Relaxed structures: P42/mnm Bi2MgO6(110) on F-43m ZnS(110)

1 cell of Bi2MgO6(110) on 3 of ZnS(110), with [1-10] along [1-1-2]; the film is strained by −3.6% and −4.7% in the plane and +1.9% along its normal. The learned potential PET-MAD placed the film on the substrate, for up to three pairs of terminations. DFT then relaxed up to 6 Å on each side of the interface, with the rest of the substrate held and the rest of the film rigid, and the same atoms of each slab alone.

The interface (28 Bi, 14 Mg, 84 O, 30 S and 30 Zn atoms), relaxed in r2SCAN+rVV10:
186
Lattice="3.7975 5.3705 0 -7.595 5.3705 0 0 0 56" pbc="T T F"
S -3.799 4.121 6.734
S -0.002 4.121 6.734
S -3.799 9.491 6.734
Zn -1.902 3.067 7.299
Zn 1.896 3.067 7.299
Zn -1.902 8.438 7.299
Zn -3.796 5.366 8.674
Zn 0.002 5.366 8.674
Zn -3.796 10.737 8.674
S -1.898 1.343 8.776
S -5.695 6.714 8.776
S -1.898 6.714 8.776
S -3.796 4.047 10.633
S 0.001 4.047 10.633
S -3.796 9.418 10.633
Zn -1.898 2.696 10.682
Zn 1.9 2.696 10.682
Zn -1.898 8.066 10.682
Zn 0 0 12.553
S -1.899 1.343 12.553
Zn -3.798 5.37 12.553
Zn 0 5.37 12.553
S -5.696 6.713 12.553
S -1.899 6.713 12.553
Zn -1.899 2.685 14.451
Zn 1.899 2.685 14.451
S -3.797 4.028 14.451
S 0 4.028 14.451
Zn -1.899 8.056 14.451
S -3.798 9.398 14.451
Zn 0 0 16.35
S -1.899 1.343 16.35
Zn -3.798 5.37 16.35
Zn 0 5.37 16.35
S -5.696 6.713 16.35
S -1.899 6.713 16.35
Zn -1.899 2.685 18.249
Zn 1.899 2.685 18.249
S -3.797 4.028 18.249
S 0 4.028 18.249
Zn -1.899 8.056 18.249
S -3.798 9.398 18.249
Zn -7.57 5.383 20.133
Zn -0.036 5.382 20.13
S -5.676 6.704 20.081
Zn -3.807 5.314 20.198
S -1.938 6.701 20.165
S 1.898 6.697 20.168
Zn -5.612 8.093 21.916
S 0.005 4.005 22.046
Zn -1.925 2.688 22.056
S -3.851 3.915 22.059
S -3.768 9.468 22.058
Zn -1.985 7.953 22.158
Zn -0.196 5.639 23.606
S -5.517 6.771 23.705
Zn -7.378 5.55 23.849
Zn -3.856 5.172 24.044
S 1.863 6.628 23.991
S -2.075 6.659 24.077
O -1.776 2.12 25.346
O -4.341 3.914 25.49
O -7.22 5.29 25.73
Bi -4.823 8.454 26.061
O 0.572 2.74 26.62
O -1.922 4.595 26.678
O -4.444 6.398 26.744
O 1.919 5.039 26.835
Bi -3.159 2.92 26.941
O -0.494 6.583 26.876
Bi -5.684 4.805 27.038
Mg -0.573 1.152 27.058
O -2.892 8.403 27.078
Mg -2.505 6.503 27.204
Bi 0.046 4.565 27.312
O -1.75 2.227 28.295
O -4.295 3.929 28.339
O -6.925 5.725 28.422
O -5.123 8.365 29.128
O -2.515 6.455 29.162
O -0.027 4.672 29.296
O -0.107 7.317 30.332
O 2.394 5.478 30.428
Bi -3.882 7.495 30.413
Bi -1.884 2.093 30.529
O 0.145 2.256 30.538
Mg -4.411 3.85 30.516
O -2.467 4.022 30.547
Bi -6.931 5.628 30.525
O -2.556 9.049 30.492
Mg 1.299 3.847 30.557
O -4.906 5.736 30.571
Bi -1.293 5.681 30.628
O 0.019 4.788 31.891
O -2.542 6.576 31.912
O -5.104 8.365 31.893
O -1.881 2.102 32.643
O -4.446 3.887 32.624
O -7.008 5.675 32.644
Mg -0.647 1.204 34.007
O 0.48 2.8 34.002
Bi -3.169 2.985 34.005
O -2.046 4.675 34.003
Bi -5.72 4.793 34.007
Bi -0.022 4.79 34.006
O 2.026 4.975 34.006
O -4.497 6.413 34.005
Mg -2.544 6.575 34.005
O -0.591 6.733 34.006
Bi -5.065 8.356 34.007
O -3.043 8.473 34.012
O -1.88 2.103 35.368
O -4.441 3.891 35.388
O -7.002 5.68 35.37
O 0.017 4.787 36.119
O -2.547 6.573 36.101
O -5.109 8.36 36.121
Bi -1.921 2.105 37.482
O 0.128 2.29 37.482
Mg -4.443 3.89 37.481
Mg 1.252 3.89 37.484
O -2.489 4.048 37.482
O 2.379 5.485 37.478
Bi -6.964 5.67 37.484
Bi -1.27 5.67 37.482
O -4.941 5.788 37.488
O -0.147 7.36 37.479
Bi -3.821 7.478 37.483
O -2.599 9.099 37.482
O 0.019 4.788 38.844
O -5.104 8.365 38.846
O -2.542 6.576 38.864
O -1.881 2.102 39.596
O -4.446 3.887 39.577
O -7.008 5.675 39.597
Mg -0.647 1.204 40.96
O 0.48 2.8 40.954
Bi -3.169 2.985 40.958
O -2.046 4.675 40.956
Bi -5.72 4.793 40.96
Bi -0.022 4.79 40.959
O 2.026 4.975 40.959
O -4.497 6.413 40.958
Mg -2.544 6.575 40.958
O -0.591 6.733 40.959
Bi -5.065 8.356 40.96
O -3.043 8.473 40.965
O -1.88 2.103 42.321
O -4.441 3.891 42.341
O -7.002 5.68 42.322
O 0.017 4.787 43.072
O -2.547 6.573 43.054
O -5.109 8.36 43.074
O -2.571 9.102 44.23
O 2.358 5.516 44.315
Bi -1.915 2.129 44.447
Mg 1.247 3.907 44.398
Bi -1.238 5.696 44.442
O -0.14 7.398 44.367
Bi -3.804 7.486 44.356
Mg -4.451 3.915 44.512
O -2.488 4.093 44.542
Bi -6.991 5.634 44.494
O 0.143 2.286 44.559
O -4.95 5.827 44.687
O -4.942 8.593 45.679
O 0.083 4.845 45.817
O -2.446 6.789 45.751
O -1.981 1.973 46.574
O -7.186 5.369 46.615
O -4.662 3.722 46.675
O -2.227 4.783 47.415
O 0.705 2.697 47.564
Mg -2.466 6.692 47.724
Bi -4.907 8.571 47.697
O -4.46 6.555 47.781
Bi -0.258 4.518 47.879
Mg -0.634 1.225 48.002
Bi -3.19 2.975 47.993
Bi -5.684 4.907 48.134
O 1.817 4.961 48.398
O -0.542 6.558 48.395
O -3.016 8.472 48.434
O -1.383 2.888 49.037
O -6.983 5.806 49.314
O -4.282 4.013 49.387

The strained slab of P42/mnm Bi2MgO6(110) alone (28 Bi, 14 Mg and 84 O atoms), relaxed in r2SCAN+rVV10:
126
Lattice="3.7975 5.3705 0 -7.595 5.3705 0 0 0 38.4" pbc="T T F"
O -4.275 3.946 7.283
O -6.937 5.811 7.372
O -1.357 2.821 7.649
O -3.031 8.422 8.233
O 1.827 4.879 8.289
O -0.517 6.499 8.302
Bi -5.684 4.848 8.533
Mg -0.622 1.154 8.697
Bi -3.175 2.918 8.676
Bi -0.244 4.455 8.815
O -4.443 6.477 8.933
Mg -2.448 6.646 8.948
Bi -4.912 8.482 8.987
O 0.702 2.638 9.179
O -2.215 4.729 9.252
O -4.662 3.647 9.991
O -1.978 1.92 10.113
O -7.174 5.313 10.082
O 0.079 4.789 10.872
O -2.447 6.718 10.93
O -4.933 8.536 11.006
O -4.95 5.769 12.021
O 0.145 2.222 12.141
Mg -4.451 3.85 12.126
Bi -1.913 2.068 12.238
O -2.485 4.032 12.153
Bi -6.993 5.567 12.192
Bi -1.235 5.635 12.245
Mg 1.249 3.843 12.285
O -0.138 7.337 12.313
Bi -3.801 7.424 12.327
O 2.357 5.456 12.362
O -2.567 9.038 12.452
O 0.018 4.722 13.609
O -2.543 6.51 13.629
O -5.105 8.299 13.611
O -4.447 3.821 14.342
O -1.882 2.036 14.36
O -7.009 5.609 14.362
Mg -0.648 1.138 15.725
O 0.479 2.734 15.719
Bi -3.17 2.919 15.723
O -2.047 4.609 15.72
Bi -5.721 4.727 15.724
Bi -0.023 4.724 15.723
O 2.025 4.909 15.723
O -4.498 6.347 15.723
Mg -2.545 6.509 15.722
O -0.592 6.667 15.723
Bi -5.066 8.29 15.725
O -3.044 8.407 15.729
O -1.881 2.037 17.085
O -4.442 3.825 17.105
O -7.003 5.614 17.087
O 0.016 4.721 17.837
O -2.548 6.507 17.818
O -5.11 8.294 17.838
Bi -1.922 2.039 19.199
O 0.127 2.224 19.2
Mg -4.444 3.824 19.199
Mg 1.251 3.824 19.201
O -2.49 3.982 19.2
O 2.378 5.419 19.195
Bi -6.965 5.604 19.201
Bi -1.271 5.604 19.199
O -4.942 5.722 19.206
O -0.148 7.294 19.197
Bi -3.822 7.412 19.201
O -2.6 9.033 19.199
O 0.018 4.722 20.562
O -2.543 6.51 20.582
O -5.105 8.299 20.563
O -1.882 2.036 21.313
O -4.447 3.821 21.294
O -7.009 5.609 21.315
Mg -0.648 1.138 22.678
O 0.479 2.734 22.672
Bi -3.17 2.919 22.676
O -2.047 4.609 22.673
Bi -5.721 4.727 22.677
Bi -0.023 4.724 22.676
O 2.025 4.909 22.676
O -4.498 6.347 22.675
Mg -2.545 6.509 22.675
O -0.592 6.667 22.676
Bi -5.066 8.29 22.677
O -3.044 8.407 22.682
O -1.881 2.037 24.038
O -7.003 5.614 24.04
O -4.442 3.825 24.058
O 0.016 4.721 24.79
O -2.548 6.507 24.771
O -5.11 8.294 24.791
O -2.572 9.036 25.947
O 2.357 5.45 26.032
Mg 1.246 3.841 26.116
O -0.141 7.332 26.084
Bi -3.805 7.42 26.073
Bi -1.916 2.063 26.164
Mg -4.452 3.849 26.23
Bi -6.992 5.568 26.211
Bi -1.239 5.63 26.16
O 0.142 2.22 26.276
O -2.489 4.026 26.259
O -4.951 5.761 26.404
O -4.943 8.527 27.396
O 0.082 4.779 27.534
O -2.447 6.723 27.469
O -1.982 1.907 28.292
O -7.187 5.303 28.333
O -4.663 3.656 28.392
O -2.228 4.717 29.133
O 0.704 2.631 29.281
Mg -2.467 6.626 29.441
Bi -4.908 8.505 29.414
O -4.461 6.489 29.498
Bi -0.259 4.451 29.597
Mg -0.635 1.159 29.719
Bi -3.191 2.909 29.711
Bi -5.685 4.841 29.851
O 1.816 4.895 30.115
O -0.543 6.492 30.112
O -3.017 8.405 30.151
O -1.384 2.822 30.754
O -6.984 5.74 31.031
O -4.283 3.947 31.104
